Relaxed structures: Fm-3m BaO(100) on Pnma Sr2Ge(001)

8 cells of BaO(100) on 3 of Sr2Ge(001), with [011] along [100]; the film is strained by +4.0% and −1.2% in the plane and −0.7% along its normal. The learned potential PET-MAD placed the film on the substrate, for up to three pairs of terminations. DFT then relaxed up to 6 Å on each side of the interface, with the rest of the substrate held and the rest of the film rigid, and the same atoms of each slab alone.

The interface (56 Ba, 30 Ge, 56 O and 60 Sr atoms), relaxed in r2SCAN+rVV10:
202
Lattice="0 8.1103 0 -15.4207 0 0 0 0 56" pbc="T T F"
Sr -11.565 3.68 7.472
Sr -6.424 3.68 7.472
Sr -1.284 3.68 7.472
Sr -14.143 7.034 8.113
Sr -9.003 7.034 8.113
Sr -3.863 7.034 8.113
Ge -14.139 2.035 8.269
Ge -8.999 2.035 8.269
Ge -3.858 2.035 8.269
Sr -11.569 1.112 9.871
Sr -6.429 1.112 9.871
Sr -1.289 1.112 9.871
Ge -11.574 6.03 9.909
Ge -6.433 6.03 9.909
Ge -1.293 6.03 9.909
Sr -14.139 3.962 10.72
Sr -8.998 3.962 10.72
Sr -3.858 3.962 10.72
Sr -14.136 7.96 12.159
Sr -8.995 7.96 12.159
Sr -3.855 7.96 12.159
Ge -11.566 2.056 12.862
Ge -6.425 2.056 12.862
Ge -1.285 2.056 12.862
Sr -11.566 5.287 13.083
Sr -6.425 5.287 13.083
Sr -1.285 5.287 13.083
Sr -14.136 2.823 14.588
Sr -8.995 2.823 14.588
Sr -3.855 2.823 14.588
Ge -14.136 6.054 14.81
Ge -8.995 6.054 14.81
Ge -3.855 6.054 14.81
Sr -11.566 0.151 15.512
Sr -6.425 0.151 15.512
Sr -1.285 0.151 15.512
Sr -11.566 4.206 16.944
Sr -6.425 4.206 16.944
Sr -1.285 4.206 16.944
Ge -14.136 1.999 17.646
Ge -8.995 1.999 17.646
Ge -3.855 1.999 17.646
Sr -14.136 6.878 17.868
Sr -8.995 6.878 17.868
Sr -3.855 6.878 17.868
Sr -11.566 1.232 19.373
Sr -6.425 1.232 19.373
Sr -1.285 1.232 19.373
Ge -11.566 6.111 19.595
Ge -6.425 6.111 19.595
Ge -1.285 6.111 19.595
Sr -14.136 3.904 20.297
Sr -8.995 3.904 20.297
Sr -3.855 3.904 20.297
Sr -14.136 7.96 21.729
Sr -8.995 7.96 21.729
Sr -3.855 7.96 21.729
Ge -11.566 2.056 22.431
Ge -6.425 2.056 22.431
Ge -1.285 2.056 22.431
Sr -11.566 5.287 22.653
Sr -6.425 5.287 22.653
Sr -1.285 5.287 22.653
Sr -14.136 2.823 24.158
Sr -8.995 2.823 24.158
Sr -3.855 2.823 24.158
Ge -14.136 6.054 24.38
Ge -8.995 6.054 24.38
Ge -3.855 6.054 24.38
Sr -1.291 0.139 25.049
Sr -11.598 0.096 25.103
Sr -6.379 0.08 25.119
Sr -6.488 4.096 26.448
Sr -11.514 4.133 26.451
Sr -1.282 4.039 26.62
Ge -14.182 2.037 27.314
Ge -3.833 2.022 27.323
Sr -3.753 6.936 27.336
Sr -14.231 6.972 27.308
Sr -8.996 7.172 27.344
Ge -9.014 2.15 27.359
Ge -6.44 6.137 28.756
Ge -11.563 6.183 28.804
Ge -1.242 5.974 29.09
Sr -11.862 1.05 29.208
Sr -6.133 0.989 29.269
Sr -1.327 1.02 29.306
Sr -13.83 4.388 29.626
Sr -9.023 4.453 29.561
Sr -4.189 4.336 29.666
O -5.53 0.789 31.884
Ba -14.586 7.042 31.881
O -1.304 0.711 31.955
O -12.726 0.802 31.953
Ba -2.962 6.533 32.011
Ba -6.885 6.632 32.009
Ba -10.775 6.921 32.019
O -13.278 4.632 32.123
O -5.004 4.575 32.094
O -9.045 4.713 32.051
Ba -7.239 2.65 32.252
Ba -15.06 2.789 32.312
Ba -11.046 2.79 32.28
O -9.213 0.847 32.412
Ba -3.358 2.45 32.379
O -1.7 4.383 32.591
Ba -12.869 0.686 34.84
O -7.101 2.705 34.841
Ba -5.104 4.69 34.824
Ba -12.912 4.823 34.795
O -10.992 6.721 34.841
O -3.233 6.801 34.843
O -14.795 6.851 34.812
Ba -9.027 0.62 34.891
Ba -5.224 0.565 34.879
Ba -1.322 0.633 34.888
O -3.366 2.502 34.949
O -14.822 2.637 34.874
O -11.005 2.759 34.855
Ba -9.021 4.761 34.85
Ba -1.252 4.831 34.937
O -7.068 6.651 34.865
O -12.899 0.66 37.597
O -9.044 0.66 37.597
O -5.188 0.66 37.597
O -1.333 0.66 37.597
Ba -14.826 2.688 37.597
Ba -10.971 2.688 37.597
Ba -7.116 2.688 37.597
Ba -3.261 2.688 37.597
O -12.899 4.715 37.597
O -9.044 4.715 37.597
O -5.188 4.715 37.597
O -1.333 4.715 37.597
Ba -14.826 6.743 37.597
Ba -10.971 6.743 37.597
Ba -7.116 6.743 37.597
Ba -3.261 6.743 37.597
Ba -12.899 0.66 40.335
Ba -9.044 0.66 40.335
Ba -5.188 0.66 40.335
Ba -1.333 0.66 40.335
O -14.826 2.688 40.335
O -10.971 2.688 40.335
O -7.116 2.688 40.335
O -3.261 2.688 40.335
Ba -12.899 4.715 40.335
Ba -9.044 4.715 40.335
Ba -5.188 4.715 40.335
Ba -1.333 4.715 40.335
O -14.826 6.743 40.335
O -10.971 6.743 40.335
O -7.116 6.743 40.335
O -3.261 6.743 40.335
O -12.899 0.66 43.073
O -9.044 0.66 43.073
O -5.188 0.66 43.073
O -1.333 0.66 43.073
Ba -14.826 2.688 43.073
Ba -10.971 2.688 43.073
Ba -7.116 2.688 43.073
Ba -3.261 2.688 43.073
O -12.899 4.715 43.073
O -9.044 4.715 43.073
O -5.188 4.715 43.073
O -1.333 4.715 43.073
Ba -14.826 6.743 43.073
Ba -10.971 6.743 43.073
Ba -7.116 6.743 43.073
Ba -3.261 6.743 43.073
Ba -12.894 0.663 45.827
Ba -9.039 0.663 45.827
Ba -5.184 0.663 45.827
Ba -1.328 0.663 45.827
Ba -12.894 4.719 45.827
Ba -9.039 4.719 45.827
Ba -5.184 4.719 45.827
Ba -1.328 4.719 45.827
O -14.837 2.688 45.886
O -10.982 2.688 45.886
O -7.127 2.688 45.886
O -3.272 2.688 45.886
O -14.837 6.743 45.886
O -10.982 6.743 45.886
O -7.127 6.743 45.886
O -3.272 6.743 45.886
O -12.906 0.649 48.395
O -9.051 0.649 48.395
O -5.196 0.649 48.395
O -1.341 0.649 48.395
O -12.906 4.704 48.395
O -9.051 4.704 48.395
O -5.196 4.704 48.395
O -1.341 4.704 48.395
Ba -14.827 2.686 48.521
Ba -10.972 2.686 48.521
Ba -7.117 2.686 48.521
Ba -3.262 2.686 48.521
Ba -14.827 6.741 48.521
Ba -10.972 6.741 48.521
Ba -7.117 6.741 48.521
Ba -3.262 6.741 48.521

The strained slab of Fm-3m BaO(100) alone (56 Ba and 56 O atoms), relaxed in r2SCAN+rVV10:
112
Lattice="0 8.1103 0 -15.4207 0 0 0 0 30.24" pbc="T T F"
Ba -14.839 2.686 6.943
Ba -10.981 2.68 6.943
Ba -7.128 2.682 6.943
Ba -3.27 2.68 6.943
Ba -14.836 6.74 6.944
Ba -10.982 6.736 6.943
Ba -7.126 6.738 6.943
Ba -3.273 6.735 6.942
O -12.892 0.698 7.069
O -9.039 0.693 7.069
O -5.183 0.696 7.068
O -1.329 0.705 7.069
O -9.037 4.748 7.069
O -12.894 4.753 7.069
O -5.181 4.752 7.069
O -1.326 4.759 7.069
Ba -12.906 0.658 9.638
Ba -9.05 0.657 9.638
Ba -5.194 0.657 9.638
Ba -1.34 0.658 9.638
O -14.831 2.688 9.563
O -10.976 2.687 9.562
O -7.122 2.685 9.563
O -3.266 2.688 9.563
Ba -12.906 4.712 9.638
Ba -9.05 4.713 9.638
Ba -5.195 4.71 9.637
Ba -1.341 4.715 9.639
O -14.831 6.744 9.564
O -10.976 6.741 9.562
O -7.12 6.741 9.563
O -3.265 6.743 9.562
O -12.897 0.658 12.389
O -9.042 0.658 12.389
O -5.187 0.658 12.389
O -1.331 0.658 12.389
Ba -14.825 2.685 12.389
Ba -10.97 2.685 12.389
Ba -7.114 2.685 12.389
Ba -3.259 2.685 12.389
O -12.897 4.713 12.389
O -9.042 4.713 12.389
O -5.187 4.713 12.389
O -1.331 4.713 12.389
Ba -14.825 6.74 12.389
Ba -10.97 6.74 12.389
Ba -7.114 6.74 12.389
Ba -3.259 6.74 12.389
Ba -12.897 0.658 15.127
Ba -9.042 0.658 15.127
Ba -5.187 0.658 15.127
Ba -1.331 0.658 15.127
O -14.825 2.685 15.127
O -10.97 2.685 15.127
O -7.114 2.685 15.127
O -3.259 2.685 15.127
Ba -12.897 4.713 15.127
Ba -9.042 4.713 15.127
Ba -5.187 4.713 15.127
Ba -1.331 4.713 15.127
O -14.825 6.74 15.127
O -10.97 6.74 15.127
O -7.114 6.74 15.127
O -3.259 6.74 15.127
O -12.897 0.658 17.865
O -9.042 0.658 17.865
O -5.187 0.658 17.865
O -1.331 0.658 17.865
Ba -14.825 2.685 17.865
Ba -10.97 2.685 17.865
Ba -7.114 2.685 17.865
Ba -3.259 2.685 17.865
O -12.897 4.713 17.865
O -9.042 4.713 17.865
O -5.187 4.713 17.865
O -1.331 4.713 17.865
Ba -14.825 6.74 17.865
Ba -10.97 6.74 17.865
Ba -7.114 6.74 17.865
Ba -3.259 6.74 17.865
Ba -12.892 0.661 20.619
Ba -9.037 0.661 20.619
Ba -5.182 0.661 20.619
Ba -1.327 0.661 20.619
Ba -12.892 4.716 20.619
Ba -9.037 4.716 20.619
Ba -5.182 4.716 20.619
Ba -1.327 4.716 20.619
O -14.835 2.686 20.678
O -10.98 2.686 20.678
O -7.125 2.686 20.678
O -3.27 2.686 20.678
O -14.835 6.741 20.678
O -10.98 6.741 20.678
O -7.125 6.741 20.678
O -3.27 6.741 20.678
O -12.905 0.647 23.187
O -9.05 0.647 23.187
O -5.194 0.647 23.187
O -1.339 0.647 23.187
O -12.905 4.702 23.187
O -9.05 4.702 23.187
O -5.194 4.702 23.187
O -1.339 4.702 23.187
Ba -14.826 2.684 23.313
Ba -10.97 2.684 23.313
Ba -7.115 2.684 23.313
Ba -3.26 2.684 23.313
Ba -14.826 6.739 23.313
Ba -10.97 6.739 23.313
Ba -7.115 6.739 23.313
Ba -3.26 6.739 23.313
